Relaxed surfaces of SnScHf2 (Cmcm)

Miller indices refer to the conventional cell with roughly a = 6.4 Å, b = 11.0 Å, c = 5.1 Å. A slab's termination, or an adsorbate's site, needn't be the most stable one. Unless it was free, the lattice is the bulk crystal's, which may come from another functional.

A (221) slab (20 Hf, 10 Sc and 10 Sn atoms), relaxed in r2SCAN+rVV10:
40
Lattice="6.3224 0 0 3.0114 11.4729 0 0 0 24.979" pbc="T T F"
Sn 3.193 0.332 7.52
Sc 4.639 6.03 7.457
Hf 6.256 0.171 7.59
Hf 7.757 6.101 7.627
Sc 1.608 2.893 7.886
Sn 3.147 8.646 7.925
Hf 4.862 2.845 8.016
Hf 6.38 8.714 7.995
Sn 3.194 4.752 9.86
Hf 6.33 4.774 9.863
Sc 4.634 10.497 9.892
Hf 7.841 10.512 9.9
Hf 3.296 1.685 10.344
Sn 6.443 1.667 10.31
Hf 4.82 7.38 10.299
Sc 8.006 7.375 10.378
Hf 4.803 3.499 12.247
Sc 1.638 3.509 12.256
Sn 3.21 9.217 12.287
Hf 6.309 9.231 12.259
Hf 1.819 0.388 12.732
Sc 4.984 0.378 12.723
Hf 3.325 6.13 12.72
Sn 6.423 6.143 12.692
Hf 3.326 2.202 14.635
Sc 7.95 7.985 14.601
Sn 6.502 2.221 14.669
Hf 4.814 7.98 14.68
Hf 1.793 4.848 15.079
Sc 5 4.863 15.087
Hf 3.304 10.587 15.116
Sn 6.44 10.608 15.119
Hf 1.76 1.043 16.963
Hf 3.253 6.646 16.984
Sc 5.014 0.994 17.093
Sn 6.487 6.715 17.054
Hf 6.688 3.716 17.389
Hf 8.199 9.259 17.352
Sn 3.429 3.555 17.459
Sc 4.994 9.33 17.522

A (110) slab (12 Hf, 6 Sc and 6 Sn atoms), relaxed in r2SCAN+rVV10:
24
Lattice="5.065 0 0 0 6.3224 0 0 0 29.3513" pbc="T T F"
Sn 3.799 0.001 7.515
Hf 3.799 2.995 7.626
Sc 1.266 4.847 8.243
Hf 1.266 1.777 8.367
Hf 3.799 4.51 10.241
Sc 3.799 1.348 10.288
Hf 1.266 3.059 11.046
Sn 1.266 6.152 11.051
Sn 3.799 2.912 12.9
Hf 3.799 6.018 12.926
Sc 1.266 1.389 13.726
Hf 1.266 4.533 13.751
Hf 3.799 1.19 15.6
Sc 3.799 4.334 15.626
Hf 1.266 6.027 16.426
Sn 1.266 2.811 16.452
Hf 3.799 2.664 18.305
Sn 3.799 5.894 18.3
Hf 1.266 1.213 19.111
Sc 1.266 4.375 19.063
Hf 3.799 3.946 20.984
Sc 3.799 0.876 21.108
Hf 1.266 2.728 21.725
Sn 1.266 5.722 21.836

A (041) slab (20 Hf, 10 Sc and 10 Sn atoms), relaxed in r2SCAN+rVV10:
40
Lattice="6.1708 0 0 3.0854 11.5357 0 0 0 25.075" pbc="T T F"
Sc 3.085 0.323 7.473
Sn 6.171 0.08 7.554
Hf 4.672 6.036 7.605
Hf 7.67 6.036 7.605
Sc 6.171 3.202 7.694
Sn 3.085 3.362 7.862
Hf 4.681 9.073 7.914
Hf 7.66 9.073 7.914
Hf 1.544 1.518 9.913
Hf 4.627 1.518 9.913
Sn 3.085 7.259 9.933
Sc 6.171 7.304 10.036
Hf 1.523 4.572 10.217
Hf 4.648 4.572 10.217
Sc 3.085 10.286 10.316
Sn 6.171 10.375 10.282
Sn 3.085 2.842 12.314
Sc 6.171 2.884 12.4
Hf 4.627 8.612 12.406
Hf 7.714 8.612 12.406
Hf 1.542 0.139 12.669
Hf 4.629 0.139 12.669
Sc 3.085 5.868 12.675
Sn 6.171 5.91 12.761
Sn 6.171 9.912 14.793
Sc 3.085 10.002 14.759
Hf 1.562 4.18 14.857
Hf 4.609 4.18 14.857
Sc 3.085 1.448 15.039
Sn 6.171 1.493 15.142
Hf 4.629 7.234 15.162
Hf 7.712 7.234 15.162
Sn 6.171 5.39 17.213
Hf 4.681 11.215 17.161
Hf 7.66 11.215 17.161
Sc 3.085 5.55 17.381
Hf 1.586 2.716 17.47
Hf 4.584 2.716 17.47
Sn 3.085 8.672 17.521
Sc 6.171 8.429 17.602

A (001) slab (12 Hf, 6 Sc and 6 Sn atoms), relaxed in r2SCAN+rVV10:
24
Lattice="6.1708 0 0 3.0854 5.5185 0 0 0 27.6626" pbc="T T F"
Sc 6.171 1.962 7.389
Sn 3.085 1.903 7.452
Hf 4.626 4.687 7.573
Hf 7.716 4.687 7.573
Hf 1.532 0.875 9.995
Hf 4.639 0.875 9.995
Sn 6.171 3.68 10.037
Sc 3.085 3.623 10.058
Sn 3.085 1.854 12.564
Sc 6.171 1.928 12.551
Hf 4.627 4.674 12.58
Hf 7.715 4.674 12.58
Hf 1.542 0.845 15.082
Hf 4.629 0.845 15.082
Sc 3.085 3.59 15.112
Sn 6.171 3.664 15.098
Sn 3.085 1.839 17.626
Sc 6.171 1.895 17.604
Hf 4.617 4.644 17.668
Hf 7.724 4.644 17.668
Hf 1.54 0.831 20.09
Hf 4.631 0.831 20.09
Sn 6.171 3.616 20.21
Sc 3.085 3.556 20.274

A (331) slab (28 Hf, 14 Sc and 14 Sn atoms), relaxed in r2SCAN+rVV10:
56
Lattice="6.3224 0 0 3.0114 16.1214 0 0 0 26.0755" pbc="T T F"
Sc 4.584 15.848 7.489
Sn 6.413 2.37 7.618
Hf 7.752 15.892 7.652
Hf 3.4 2.261 7.78
Sn 3.181 10.235 8.332
Hf 6.243 10.071 8.425
Sc 7.923 12.811 8.358
Hf 4.853 12.787 8.49
Sc 1.625 4.499 9.119
Hf 4.721 4.46 9.23
Sn 6.425 7.131 9.173
Hf 3.337 7.277 9.189
Sn 3.184 14.909 10.06
Hf 6.312 14.958 10.051
Sc 5.009 1.446 10.244
Hf 1.763 1.452 10.161
Hf 4.815 9.261 10.851
Sc 7.93 9.264 10.851
Sn 6.436 11.94 10.92
Hf 3.297 11.956 10.958
Hf 1.842 6.237 11.721
Hf 3.283 3.56 11.759
Sn 6.513 3.592 11.769
Sc 4.974 6.216 11.773
Hf 4.79 14.024 12.581
Sc 7.948 14.045 12.592
Hf 0.312 0.572 12.718
Sn 3.408 0.584 12.684
Sn 6.525 8.339 13.392
Hf 3.299 8.351 13.358
Sc 4.996 11 13.484
Hf 8.155 11.021 13.495
Sc 4.959 2.707 14.303
Sn 3.42 5.331 14.307
Hf 6.65 5.363 14.317
Hf 1.769 2.687 14.354
Hf 3.325 13.089 15.118
Sn 6.509 13.105 15.156
Sc 5.014 15.781 15.225
Hf 8.13 15.784 15.224
Sc 4.924 7.478 15.831
Hf 1.848 7.472 15.915
Sn 3.439 10.136 16.015
Hf 6.633 10.087 16.024
Hf 5.212 4.464 16.846
Hf 6.596 1.646 16.886
Sn 3.509 1.792 16.903
Sc 1.985 4.425 16.957
Hf 8.092 12.258 17.585
Sc 5.022 12.234 17.718
Sn 3.441 14.81 17.744
Hf 6.701 14.974 17.651
Hf 6.533 6.663 18.296
Hf 5.192 9.153 18.423
Sn 3.521 6.554 18.458
Sc 2.038 9.197 18.587

A (010) slab (12 Hf, 6 Sc and 6 Sn atoms), relaxed in r2SCAN+rVV10:
24
Lattice="5.065 0 0 0 6.1708 0 0 0 29.8815" pbc="T T F"
Sc 1.266 0 7.413
Sn 1.266 3.085 7.61
Hf 3.799 1.531 8.561
Hf 3.799 4.639 8.561
Hf 1.266 1.518 10.274
Hf 1.266 4.653 10.274
Sn 3.799 3.085 11.25
Sc 3.799 0 11.356
Sc 1.266 3.085 13.014
Sn 1.266 0 13.091
Hf 3.799 1.549 14.088
Hf 3.799 4.621 14.088
Hf 1.266 1.549 15.793
Hf 1.266 4.621 15.793
Sn 3.799 0 16.791
Sc 3.799 3.085 16.867
Sc 1.266 0 18.525
Sn 1.266 3.085 18.632
Hf 3.799 1.518 19.608
Hf 3.799 4.653 19.608
Hf 1.266 1.531 21.32
Hf 1.266 4.639 21.32
Sn 3.799 3.085 22.271
Sc 3.799 0 22.468

A (332) slab (32 Hf, 16 Sc and 16 Sn atoms), relaxed in r2SCAN+rVV10:
64
Lattice="6.3224 0 0 -0.2997 18.6261 0 0 0 26.7831" pbc="T T F"
Sc 1.311 17.102 7.53
Hf 4.39 17.203 7.784
Sn 0.119 1.008 8.284
Hf 3.337 1.133 8.344
Hf 6.242 4.024 8.322
Sn 3.177 4.217 8.268
Sc 1.602 6.698 8.95
Sc 4.631 9.845 8.918
Hf 4.853 6.625 9.073
Hf 1.445 9.899 9.084
Sn 3.139 12.385 9.711
Hf 2.945 15.415 9.688
Sn -0.17 15.528 9.69
Hf 0.051 12.388 9.797
Hf 1.548 18.036 10.428
Sc 1.601 2.6 10.456
Hf 4.809 2.623 10.468
Sc 4.674 18.063 10.562
Hf 0.006 8.303 11.147
Sn 3.193 8.28 11.143
Sn 0.115 5.166 11.199
Hf 3.291 5.18 11.24
Hf 4.818 10.823 11.916
Hf 1.434 13.969 11.88
Sc 4.613 13.963 11.886
Sc 1.69 10.812 11.995
Hf 3.294 1.027 12.632
Sn 0.204 1.007 12.656
Hf 0.014 16.518 12.698
Sn 3.112 16.523 12.656
Hf 1.819 3.572 13.433
Sc 4.984 3.562 13.427
Sc 1.638 6.737 13.356
Hf 4.803 6.726 13.35
Sn 0.096 9.292 14.127
Hf -0.014 12.406 14.085
Sn 3.211 12.401 14.127
Hf 3.328 9.271 14.151
Sc 4.633 18.113 14.788
Sc 1.709 14.961 14.898
Hf 4.888 14.955 14.903
Hf 1.504 18.101 14.867
Hf 3.331 5.118 15.543
Hf 0.293 1.995 15.637
Sn 3.429 2.018 15.64
Sn 0.185 5.133 15.585
Sc 1.648 10.861 16.222
Hf 1.813 7.675 16.315
Sc 5.021 7.699 16.327
Hf 4.774 10.888 16.355
Hf -0.051 16.536 16.986
Sn 0.17 13.396 17.093
Hf 3.377 13.509 17.095
Sn 3.184 16.539 17.072
Hf 5.177 0.399 17.699
Hf 1.769 3.673 17.71
Sc 5.02 3.6 17.833
Sc 1.991 0.453 17.865
Hf 3.285 9.166 18.439
Sn 3.445 6.081 18.515
Hf 0.38 6.274 18.461
Sn 0.18 9.29 18.499
Hf 1.933 11.721 19
Sc 5.012 11.822 19.253

A (111) slab (12 Hf, 6 Sc and 6 Sn atoms), relaxed in r2SCAN+rVV10 with the first 8 atoms held:
24
Lattice="6.3224 0 0 3.0114 7.3935 0 0 0 24.8164" pbc="T T F"
Hf 1.816 1.474 11.19
Sc 4.989 1.465 11.198
Hf 4.806 4.558 11.767
Sc 7.956 4.567 11.758
Hf 3.317 6.899 13.041
Sn 6.433 6.922 13.02
Hf 3.306 2.603 13.605
Sn 6.512 2.58 13.627
Sc 8.028 5.405 7.562
Hf 4.78 5.211 7.668
Sc 1.618 1.025 7.981
Hf 4.814 1.165 8.107
Hf 3.315 3.381 9.368
Sn 6.474 3.431 9.35
Sn 3.199 6.524 9.936
Hf 6.304 6.555 9.85
Sc 4.997 4.933 14.862
Hf 8.121 4.968 14.868
Hf 1.802 0.652 15.509
Sc 4.971 0.69 15.518
Sn 3.404 2.985 16.703
Hf 6.681 3.091 16.73
Hf 3.282 5.95 17.192
Sn 6.468 6.049 17.268

A (111) slab (12 Hf, 6 Sc and 6 Sn atoms), relaxed in r2SCAN+rVV10:
24
Lattice="6.3224 0 0 3.0114 7.3935 0 0 0 25.5098" pbc="T T F"
Sc 4.609 5.024 7.531
Hf 7.709 5.074 7.781
Hf 3.327 0.029 8.834
Sn 3.122 7.362 8.768
Hf 6.254 2.949 9.314
Sn 3.134 3.075 9.353
Hf 4.857 5.363 10.561
Sc 7.986 5.372 10.697
Sc 1.594 1.101 11.194
Hf 4.745 1.124 11.192
Sn 6.418 3.454 12.448
Hf 3.328 3.442 12.491
Hf 6.306 6.514 13.019
Sn 3.216 6.502 13.062
Hf 1.878 1.438 14.318
Sc 5.028 1.462 14.316
Sc 7.97 4.583 14.813
Hf 4.776 4.593 14.949
Sn 6.5 6.881 16.157
Hf 3.38 7.007 16.196
Hf 3.295 2.533 16.676
Sn 6.512 2.593 16.742
Hf 8.247 4.882 17.729
Sc 5.024 4.932 17.978

A (113) slab (28 Hf, 14 Sc and 14 Sn atoms), relaxed in r2SCAN+rVV10:
56
Lattice="6.3224 0 0 2.7117 16.9335 0 0 0 26.0309" pbc="T T F"
Hf 2.601 15.543 7.643
Sn 5.929 15.555 7.583
Sc 4.693 5.358 8.128
Hf 1.439 5.168 8.252
Sc 4.331 13.072 8.268
Hf 7.552 13.045 8.469
Sn 3.144 2.83 8.832
Hf 6.314 2.851 8.866
Sn 2.892 10.459 9.049
Hf 6.054 10.529 9.157
Sc 1.65 0.231 9.619
Hf 4.841 0.241 9.644
Sc 1.296 7.914 9.738
Hf 4.515 7.959 9.892
Sn 2.851 14.623 10.51
Hf 6.061 14.565 10.516
Hf 3 5.418 10.72
Sn 6.168 5.331 10.754
Hf 4.513 12.013 11.272
Sc 7.705 12.017 11.352
Hf 1.456 2.798 11.47
Sc 4.632 2.774 11.531
Hf 2.988 9.411 12.004
Sn 6.117 9.499 12.05
Sn 3.196 0.187 12.343
Hf 6.312 0.213 12.343
Hf 1.456 6.92 12.835
Sc 4.662 6.914 12.888
Sc 4.373 14.564 13.143
Hf 7.579 14.558 13.196
Hf 6.332 4.332 13.688
Sn 3.127 4.358 13.688
Sn 2.918 11.979 13.981
Hf 6.046 12.067 14.027
Sc 1.69 1.771 14.5
Hf 4.866 1.747 14.561
Sc 7.652 9.461 14.678
Hf 4.521 9.465 14.758
Sn 2.866 16.148 15.277
Hf 6.034 16.061 15.311
Hf 2.973 6.913 15.515
Sn 6.183 6.856 15.521
Hf 4.519 13.519 16.139
Sc 7.738 13.564 16.292
Hf 1.482 4.304 16.386
Sc 4.672 4.314 16.412
Hf 2.98 10.95 16.873
Sn 6.142 11.019 16.982
Sn 3.178 1.716 17.198
Hf 6.331 1.694 17.164
Hf 1.482 8.433 17.562
Sc 4.703 8.406 17.763
Hf 7.595 16.311 17.779
Sc 4.341 16.121 17.903
Sn 3.106 5.923 18.448
Hf 6.433 5.936 18.388

A (112) slab (20 Hf, 10 Sc and 10 Sn atoms), relaxed in r2SCAN+rVV10:
40
Lattice="6.3224 0 0 -0.2997 11.9035 0 0 0 25.6714" pbc="T T F"
Sc 4.696 7.781 7.6
Hf 1.446 7.623 7.759
Sn 3.236 1.054 7.902
Hf 6.249 1.08 7.935
Sn 3.151 5.384 8.613
Hf -0.003 5.406 8.655
Sc 1.305 10.562 8.875
Hf 4.547 10.593 9.033
Sc 1.652 2.91 9.719
Hf 4.841 2.933 9.746
Sn -0.14 8.117 10.216
Hf 3.009 8.195 10.174
Hf 3.332 0.422 10.916
Sn 0.124 0.51 10.91
Hf 1.474 5.701 11.239
Sc 4.631 5.689 11.304
Hf 1.471 9.965 12.086
Sc 4.68 9.961 12.137
Sn 3.192 3.222 12.421
Hf -0.01 3.272 12.423
Hf 0.01 7.504 13.249
Sn 3.131 7.554 13.25
Sc 1.642 0.815 13.535
Hf 4.851 0.811 13.586
Sc 1.691 5.087 14.367
Hf 4.849 5.075 14.433
Sn -0.124 10.266 14.761
Hf 2.99 10.354 14.756
Hf 3.313 2.581 15.497
Sn 0.14 2.659 15.455
Hf 1.481 7.843 15.925
Sc 4.67 7.866 15.952
Hf 1.776 0.183 16.638
Sc 5.017 0.214 16.796
Hf 0.003 5.37 17.016
Sn 3.171 5.392 17.058
Hf 0.074 9.696 17.736
Sn 3.087 9.722 17.769
Hf 4.876 3.153 17.912
Sc 1.626 2.995 18.071

A (113) slab (28 Hf, 14 Sc and 14 Sn atoms), relaxed in r2SCAN+rVV10:
56
Lattice="6.3224 0 0 2.7117 16.9335 0 0 0 26.5292" pbc="T T F"
Sc 7.729 11.975 7.631
Hf 4.478 11.789 7.787
Sn 6.185 9.446 8.326
Hf 3.008 9.485 8.414
Sn 3.232 0.123 8.567
Hf 6.247 0.159 8.609
Sc 4.714 6.865 9.049
Hf 1.507 6.951 9.231
Sc 4.314 14.565 9.233
Hf 7.556 14.578 9.389
Sn 3.149 4.387 9.829
Hf 6.352 4.394 9.907
Hf 6.039 12.056 10.229
Sn 2.887 11.98 10.28
Sc 1.653 1.761 10.588
Hf 4.838 1.771 10.629
Hf 4.513 9.446 10.973
Sc 7.652 9.46 11.063
Sn 2.837 16.144 11.483
Hf 6.049 16.055 11.476
Hf 3.002 6.885 11.761
Sn 6.193 6.859 11.805
Hf 4.493 13.565 12.352
Sc 7.694 13.551 12.399
Hf 1.474 4.297 12.484
Sc 4.648 4.292 12.545
Hf 3.021 10.98 13.206
Sn 6.136 11.027 13.216
Sn 3.197 1.687 13.313
Hf 6.313 1.734 13.323
Hf 1.538 8.418 14.045
Sc 4.686 8.423 13.984
Sc 4.351 16.098 14.13
Hf 7.552 16.083 14.177
Sn 3.141 5.855 14.724
Hf 6.332 5.83 14.768
Sn 2.886 13.504 15.046
Hf 5.997 13.593 15.053
Sc 1.682 3.254 15.466
Hf 4.821 3.269 15.557
Hf 4.495 10.944 15.9
Sc 7.681 10.954 15.941
Sn 0.124 0.735 16.25
Hf 3.295 0.659 16.301
Hf 2.982 8.32 16.622
Sn 6.185 8.328 16.7
Hf 4.489 15.07 17.14
Hf 1.504 5.763 17.298
Sc 7.731 15.083 17.296
Sc 4.62 5.85 17.481
Hf 3.087 12.555 17.92
Sn 6.101 12.591 17.962
Hf 6.326 3.23 18.115
Sn 3.149 3.269 18.203
Hf 4.856 0.925 18.742
Sc 1.605 0.739 18.898
